Relaxed structures: I-42m Ag2ZnSnS4(110) on P63mc ZnS(10-10) [4H polytype]

2 cells of Ag2ZnSnS4(110) on 2 of ZnS(10-10), with [1-10] along [1-210]; the film is strained by +2.2% and −1.5% in the plane and −0.8% along its normal. The learned potential PET-MAD placed the film on the substrate, for up to three pairs of terminations. DFT then relaxed up to 6 Å on each side of the interface, with the rest of the substrate held and the rest of the film rigid, and the same atoms of each slab alone.

The interface (24 Ag, 96 S, 12 Sn and 60 Zn atoms), relaxed in r2SCAN+rVV10:
192
Lattice="7.5918 0 0 0 12.425 0 0 0 56" pbc="T T F"
S 3.791 0.62 6.6
S 7.587 0.62 6.6
Zn -0.001 2.664 7.28
Zn 3.795 2.664 7.28
S 1.896 9.954 7.731
S 5.692 9.954 7.731
Zn 1.893 12.233 7.66
Zn 5.689 12.233 7.66
S 1.896 3.836 7.826
S 5.692 3.836 7.826
Zn 1.893 6.008 8.405
Zn 5.689 6.008 8.405
Zn 3.795 9.543 8.874
Zn 7.59 9.543 8.874
S 3.792 7.029 8.983
S 7.588 7.029 8.983
S 1.897 0.694 9.977
S 5.693 0.694 9.977
Zn 1.897 2.979 10.11
Zn 5.693 2.979 10.11
S 3.795 3.869 11.12
S 7.591 3.869 11.12
Zn 3.795 12.41 11.129
Zn 7.591 12.41 11.129
Zn 0 6.196 11.192
Zn 3.796 6.196 11.192
S 0 10.081 11.154
S 3.795 10.081 11.154
S 1.898 6.989 12.234
S 5.694 6.989 12.234
Zn 1.898 9.319 12.234
Zn 5.694 9.319 12.234
S 0 0.776 13.33
S 3.796 0.776 13.33
Zn 0 3.107 13.33
Zn 3.796 3.107 13.33
S 1.898 3.886 14.425
S 5.694 3.886 14.425
Zn 1.898 6.209 14.425
Zn 5.694 6.209 14.425
S 1.898 10.098 14.425
S 5.694 10.098 14.425
Zn 1.898 12.422 14.425
Zn 5.694 12.422 14.425
S 0 6.989 15.521
S 3.796 6.989 15.521
Zn 0 9.319 15.521
Zn 3.796 9.319 15.521
S 1.898 0.776 16.617
S 5.694 0.776 16.617
Zn 1.898 3.107 16.617
Zn 5.694 3.107 16.617
S 0 3.886 17.713
S 3.796 3.886 17.713
Zn 0 6.209 17.713
Zn 3.796 6.209 17.713
S 0 10.098 17.713
S 3.796 10.098 17.713
Zn 0 12.422 17.713
Zn 3.796 12.422 17.713
S 1.898 6.989 18.809
S 5.694 6.989 18.809
Zn 1.898 9.319 18.809
Zn 5.694 9.319 18.809
S 0 0.776 19.904
S 3.796 0.776 19.904
Zn 0 3.107 19.904
Zn 3.796 3.107 19.904
Zn 5.682 0.005 21.006
S 1.891 3.88 20.983
S 5.703 3.864 20.974
Zn 1.857 6.195 21.001
Zn 5.705 6.177 20.98
S 1.899 10.085 21.015
S 5.724 10.097 21.021
Zn 1.907 12.414 20.965
S 3.797 6.974 22.02
Zn 0.019 9.255 22.118
Zn 3.814 9.28 22.063
S 7.554 6.944 22.156
S 1.943 0.799 23.145
S 5.63 0.781 23.233
Zn 1.855 3.181 23.224
Zn 5.755 3.181 23.207
Zn 0.012 12.315 23.812
S 3.813 3.872 24.21
Zn 3.719 6.149 24.181
Zn 0.017 5.998 24.346
S 3.842 10.034 24.28
S 0.068 10.111 24.347
Zn 3.754 12.337 24.341
S 0.003 3.739 24.42
S 1.883 6.995 25.247
S 5.62 6.976 25.339
Zn 1.973 9.253 25.397
Zn 5.74 9.326 25.375
Ag 4.324 2.693 26.311
S 3.104 0.464 26.472
S 5.207 6.652 27.377
Ag 2.651 6.518 27.573
S 5.848 9.973 27.633
Sn 0.202 4.867 27.663
S 2.046 9.595 27.836
S 2.358 3.49 28.036
S 6.08 3.019 28.092
Sn 3.857 11.312 28.065
Zn 4.389 4.525 28.458
Zn 0.192 10.795 28.465
Ag 2.214 1.838 29.853
Ag 1.884 7.905 29.967
Ag 5.916 1.552 30.09
S 0.374 5.928 30.077
S 0.318 12.352 30.075
S 4.08 6.19 30.165
S 3.963 12.353 30.21
Ag 6.224 7.541 30.532
S 2.111 3.23 32.002
S 6.016 3.22 32.001
Zn 0.267 4.654 32
Sn 4.068 4.652 32.002
S 2.22 9.432 32.001
S 5.907 9.443 32.002
Sn 0.272 10.864 32.002
Zn 4.063 10.867 32
Ag 2.188 1.55 33.906
Ag 5.982 1.552 33.919
S 0.287 6.067 33.865
Ag 2.186 7.764 33.919
Ag 5.984 7.762 33.906
S 4.083 12.28 33.865
S 4.082 6.069 33.962
S 0.286 12.281 33.962
S 2.22 3.22 35.826
S 5.907 3.23 35.826
Sn 0.272 4.652 35.826
Zn 4.063 4.654 35.825
S 2.111 9.443 35.826
S 6.016 9.432 35.826
Zn 0.267 10.867 35.825
Sn 4.068 10.864 35.826
Ag 5.984 1.55 37.73
Ag 2.186 1.552 37.743
S 4.083 6.067 37.689
Ag 2.188 7.762 37.73
Ag 5.982 7.764 37.743
S 0.287 12.28 37.689
S 0.286 6.069 37.787
S 4.082 12.281 37.787
Zn 0.267 4.654 39.649
Zn 4.063 10.867 39.649
S 2.111 3.23 39.651
S 6.016 3.22 39.65
Sn 4.068 4.652 39.65
S 2.22 9.432 39.65
S 5.907 9.443 39.651
Sn 0.272 10.864 39.65
S 0.287 6.067 41.514
S 4.083 12.28 41.514
Ag 2.188 1.55 41.555
Ag 5.982 1.552 41.567
S 4.082 6.069 41.611
Ag 2.186 7.764 41.567
Ag 5.984 7.762 41.555
S 0.286 12.281 41.611
S 2.22 3.22 43.474
S 5.907 3.23 43.475
Sn 0.272 4.652 43.475
Zn 4.063 4.654 43.473
S 2.111 9.443 43.475
S 6.016 9.432 43.474
Zn 0.267 10.867 43.473
Sn 4.068 10.864 43.475
S 4.003 6.032 45.348
S 0.207 12.245 45.348
Ag 2.054 1.531 45.392
S 0.28 6.145 45.393
Ag 5.85 7.743 45.392
S 4.076 12.357 45.393
Ag 6.078 1.697 45.569
Ag 2.282 7.909 45.569
Zn 0.132 4.395 46.82
Zn 3.928 10.608 46.82
S 2.091 3.314 47.255
S 5.887 9.527 47.255
Sn 4.09 4.76 47.449
Sn 0.294 10.973 47.449
S 5.972 3.226 47.581
S 2.176 9.438 47.581
Ag 1.206 1.55 48.54
Ag 5.002 7.762 48.54
S 3.802 5.977 49.416
S 0.006 12.19 49.416

The strained slab of I-42m Ag2ZnSnS4(110) alone (24 Ag, 48 S, 12 Sn and 12 Zn atoms), relaxed in r2SCAN+rVV10:
96
Lattice="7.5918 0 0 0 12.425 0 0 0 38.4" pbc="T T F"
S 7.567 6.005 7.529
S 3.769 12.216 7.53
Ag 5.01 1.558 8.393
Ag 1.215 7.771 8.393
S 2.164 3.253 9.354
S 5.959 9.466 9.352
Sn 0.275 4.788 9.492
Sn 4.071 11 9.493
S 5.876 3.33 9.67
S 2.08 9.543 9.671
Zn 3.924 4.418 10.102
Zn 0.128 10.631 10.102
Ag 2.272 1.725 11.364
Ag 6.069 7.938 11.363
Ag 5.822 1.555 11.523
S 4.053 6.162 11.545
Ag 2.027 7.767 11.524
S 0.257 12.374 11.545
S 0.186 6.052 11.595
S 3.982 12.264 11.595
S 2.091 3.246 13.465
S 5.996 3.235 13.465
Zn 0.246 4.67 13.464
Sn 4.047 4.667 13.465
S 2.2 9.448 13.465
S 5.887 9.459 13.465
Sn 0.251 10.88 13.465
Zn 4.042 10.882 13.464
S 0.267 6.083 15.328
S 4.062 12.296 15.328
Ag 2.167 1.565 15.369
Ag 5.961 1.567 15.382
S 4.061 6.085 15.426
Ag 2.165 7.78 15.382
Ag 5.963 7.778 15.369
S 0.266 12.297 15.426
S 2.2 3.235 17.289
S 5.887 3.246 17.29
Sn 0.251 4.667 17.289
Zn 4.042 4.67 17.288
S 5.996 9.448 17.289
S 2.091 9.459 17.29
Zn 0.246 10.882 17.288
Sn 4.047 10.88 17.289
Ag 2.165 1.567 19.206
Ag 5.963 1.565 19.194
S 0.266 6.085 19.25
S 4.062 6.083 19.153
Ag 2.167 7.778 19.194
Ag 5.961 7.78 19.206
S 0.267 12.296 19.153
S 4.061 12.297 19.25
S 2.091 3.246 21.114
S 5.996 3.235 21.113
Zn 0.246 4.67 21.112
Sn 4.047 4.667 21.114
S 2.2 9.448 21.113
S 5.887 9.459 21.114
Sn 0.251 10.88 21.114
Zn 4.042 10.882 21.112
Ag 2.167 1.565 23.018
Ag 5.961 1.567 23.031
S 0.267 6.083 22.977
Ag 2.165 7.78 23.031
Ag 5.963 7.778 23.018
S 4.062 12.296 22.977
S 4.061 6.085 23.074
S 0.266 12.297 23.074
S 2.2 3.235 24.938
S 5.887 3.246 24.938
Sn 0.251 4.667 24.938
Zn 4.042 4.67 24.937
S 5.996 9.448 24.938
S 2.091 9.459 24.938
Zn 0.246 10.882 24.937
Sn 4.047 10.88 24.938
S 3.982 6.048 26.811
S 0.186 12.26 26.811
Ag 2.034 1.546 26.855
S 0.259 6.161 26.857
Ag 5.829 7.759 26.855
S 4.055 12.373 26.857
Ag 6.057 1.713 27.032
Ag 2.261 7.925 27.032
Zn 0.112 4.411 28.283
Zn 3.908 10.623 28.283
S 2.07 3.33 28.718
S 5.866 9.543 28.718
Sn 4.069 4.776 28.912
Sn 0.273 10.988 28.912
S 5.951 3.242 29.044
S 2.155 9.454 29.044
Ag 1.185 1.566 30.003
Ag 4.981 7.778 30.003
S 3.781 5.993 30.88
S 7.577 12.205 30.88
